Relaxed crystal structures

TiTaC2 (R-3m), relaxed in r2SCAN+rVV10:
{"group": "R-3m", "cell": {"a": 3.109, "c": 15.183}, "sites": [["Ti", "3a", 0, 0, 0], ["Ta", "3b", 0, 0, 0.5], ["C", "6c", 0, 0, 0.2511]]}

HfTiC2 (R-3m), relaxed in r2SCAN+rVV10:
{"group": "R-3m", "cell": {"a": 3.176, "c": 15.484}, "sites": [["Hf", "3a", 0, 0, 0], ["Ti", "3b", 0, 0, 0.5], ["C", "6c", 0, 0, 0.246]]}

ZrTaC2 (R-3m), relaxed in r2SCAN+rVV10:
{"group": "R-3m", "cell": {"a": 3.224, "c": 15.89}, "sites": [["Zr", "3a", 0, 0, 0], ["Ta", "3b", 0, 0, 0.5], ["C", "6c", 0, 0, 0.2452]]}
